Relaxed structures: Cmcm ScSi(010) on Pm-3m MgAu(110)

6 cells of ScSi(010) on 6 of MgAu(110), with [100] along [1-12]; the film is strained by +2.6% and +0.0% in the plane and −0.1% along its normal. The learned potential PET-MAD placed the film on the substrate, for up to three pairs of terminations. DFT then relaxed up to 6 Å on each side of the interface, with the rest of the substrate held and the rest of the film rigid, and the same atoms of each slab alone.

The interface (30 Au, 30 Mg, 36 Sc and 36 Si atoms), relaxed in r2SCAN+rVV10:
132
Lattice="6.5066 4.6009 0 -6.5066 9.2018 0 0 0 38.4" pbc="T T F"
Mg -0.001 0 7.127
Mg -3.254 4.601 7.127
Mg -0.001 4.601 7.127
Mg 3.253 4.601 7.127
Mg -3.254 9.202 7.127
Mg -0.001 9.202 7.127
Au 1.627 2.298 7.291
Au -1.626 6.899 7.291
Au 1.627 6.899 7.291
Au 4.88 6.899 7.291
Au -1.626 11.5 7.291
Au 1.627 11.5 7.291
Mg -0.002 2.301 9.486
Mg 3.252 2.301 9.486
Au -1.63 4.6 9.483
Au 1.623 4.6 9.483
Au 4.877 4.6 9.483
Mg -3.255 6.902 9.486
Mg -0.002 6.902 9.486
Mg 3.252 6.902 9.486
Au -4.883 9.201 9.483
Au -1.63 9.201 9.483
Au 1.624 9.201 9.483
Mg -0.002 11.503 9.486
Mg 0 0 11.779
Au -1.627 2.3 11.779
Au 1.627 2.3 11.779
Mg -3.253 4.601 11.779
Mg 0 4.601 11.779
Mg 3.253 4.601 11.779
Au -4.88 6.901 11.779
Au -1.627 6.901 11.779
Au 1.627 6.901 11.779
Mg -3.253 9.202 11.779
Mg 0 9.202 11.779
Au -1.627 11.502 11.779
Au 1.565 4.625 14.033
Au 4.941 4.571 14.043
Au -1.788 9.237 14.038
Au 1.78 9.162 14.05
Mg 3.128 2.327 14.125
Mg -0.056 6.926 14.095
Mg 3.294 6.855 14.072
Au -4.835 9.161 14.079
Mg 0.096 11.477 14.086
Mg 0.027 2.289 14.17
Au -1.636 4.619 14.163
Mg -3.233 6.883 14.365
Mg -0.004 9.211 16.04
Mg 3.312 4.566 16.249
Au -1.669 11.429 16.18
Mg -0.02 0.033 16.32
Au 1.674 6.901 16.325
Mg 0.138 4.56 16.36
Au 4.854 6.929 16.405
Mg -3.21 9.046 16.65
Mg 3.182 9.217 16.581
Au -1.253 6.878 16.949
Au 1.766 2.295 17.008
Au 1.178 11.465 17.128
Sc -0.988 3.373 18.948
Sc 2.229 5.774 18.903
Sc 0.144 8.752 18.936
Sc -2.056 11.831 18.866
Sc -3.185 6.56 18.976
Sc -5.288 9.508 19.054
Si 4.984 5.293 19.393
Si -0.457 6.057 19.418
Si 1.731 3.037 19.464
Si 2.832 8.446 19.479
Si -2.596 9.181 19.531
Si 0.632 11.458 19.577
Si 3.901 6.859 21.037
Si 0.644 4.562 21.058
Si -1.512 7.619 21.064
Si 1.743 9.923 21.084
Si -3.687 10.716 21.072
Si -0.472 13.003 21.08
Sc 0.097 1.881 21.629
Sc 3.345 4.195 21.618
Sc -2.047 4.938 21.638
Sc 1.194 7.23 21.621
Sc -0.98 10.306 21.646
Sc -4.237 8.021 21.67
Sc 0.647 4.56 23.824
Sc 3.901 6.861 23.824
Sc -1.522 7.627 23.824
Sc 1.732 9.928 23.824
Sc -3.69 10.695 23.824
Sc -0.437 12.995 23.824
Si 0.106 1.877 24.404
Si 3.359 4.177 24.404
Si -2.063 4.944 24.404
Si 1.19 7.244 24.404
Si -4.232 8.011 24.404
Si -0.979 10.312 24.404
Si -0.98 3.411 25.989
Si 2.273 5.712 25.989
Si -3.149 6.479 25.989
Si 0.104 8.779 25.989
Si -5.318 9.546 25.989
Si -2.064 11.846 25.989
Sc 1.731 3.027 26.568
Sc 4.984 5.328 26.568
Sc -0.438 6.094 26.568
Sc 2.816 8.395 26.568
Sc -2.607 9.162 26.568
Sc 0.647 11.462 26.568
Sc -0.981 3.412 28.723
Sc 2.273 5.712 28.723
Sc -3.15 6.479 28.723
Sc 0.104 8.779 28.723
Sc -5.319 9.546 28.723
Sc -2.065 11.847 28.723
Si 1.73 3.029 29.32
Si 4.983 5.329 29.32
Si -0.439 6.096 29.32
Si 2.814 8.396 29.32
Si -2.608 9.163 29.32
Si 0.646 11.464 29.32
Si 0.646 4.564 30.895
Si 3.899 6.865 30.895
Si -1.523 7.632 30.895
Si 1.731 9.932 30.895
Si -3.692 10.699 30.895
Si -0.438 12.999 30.895
Sc 0.104 1.881 31.343
Sc 3.357 4.181 31.343
Sc -2.065 4.948 31.343
Sc 1.188 7.249 31.343
Sc -4.234 8.016 31.343
Sc -0.981 10.316 31.343

The strained slab of Cmcm ScSi(010) alone (36 Sc and 36 Si atoms), relaxed in r2SCAN+rVV10:
72
Lattice="6.5066 4.6009 0 -6.5066 9.2018 0 0 0 25.6" pbc="T T F"
Sc -0.969 3.404 6.628
Sc 2.284 5.704 6.628
Sc -3.138 6.471 6.628
Sc 0.116 8.772 6.628
Sc -5.307 9.538 6.628
Sc -2.053 11.839 6.628
Si 1.742 3.021 7.023
Si 4.996 5.321 7.023
Si -0.427 6.088 7.023
Si 2.827 8.388 7.023
Si -2.595 9.155 7.023
Si 0.658 11.455 7.023
Si 0.658 4.554 8.669
Si 3.911 6.855 8.669
Si -1.511 7.621 8.669
Si 1.742 9.922 8.669
Si -3.68 10.689 8.669
Si -0.427 12.989 8.669
Sc 0.116 1.87 9.234
Sc 3.369 4.171 9.234
Sc -2.053 4.938 9.234
Sc 1.2 7.238 9.234
Sc -4.222 8.005 9.234
Sc -0.969 10.305 9.234
Sc 0.658 4.553 11.429
Sc 3.911 6.854 11.429
Sc -1.511 7.62 11.429
Sc 1.742 9.921 11.429
Sc -3.68 10.688 11.429
Sc -0.427 12.988 11.429
Si 0.116 1.87 12.009
Si 3.37 4.17 12.009
Si -2.053 4.937 12.009
Si 1.201 7.237 12.009
Si -4.222 8.004 12.009
Si -0.968 10.305 12.009
Si -0.97 3.404 13.594
Si 2.284 5.705 13.594
Si -3.138 6.472 13.594
Si 0.115 8.772 13.594
Si -5.307 9.539 13.594
Si -2.054 11.839 13.594
Sc 1.741 3.02 14.172
Sc 4.995 5.321 14.172
Sc -0.427 6.087 14.172
Sc 2.826 8.388 14.172
Sc -2.596 9.155 14.172
Sc 0.657 11.455 14.172
Sc -0.97 3.405 16.328
Sc 2.283 5.705 16.328
Sc -3.139 6.472 16.328
Sc 0.114 8.772 16.328
Sc -5.308 9.539 16.328
Sc -2.055 11.84 16.328
Si 1.74 3.022 16.925
Si 4.994 5.322 16.925
Si -0.429 6.089 16.925
Si 2.825 8.389 16.925
Si -2.597 9.156 16.925
Si 0.656 11.457 16.925
Si 0.656 4.558 18.499
Si 3.91 6.858 18.499
Si -1.512 7.625 18.499
Si 1.741 9.925 18.499
Si -3.681 10.692 18.499
Si -0.428 12.992 18.499
Sc 0.114 1.874 18.948
Sc 3.367 4.175 18.948
Sc -2.055 4.941 18.948
Sc 1.198 7.242 18.948
Sc -4.224 8.009 18.948
Sc -0.97 10.309 18.948
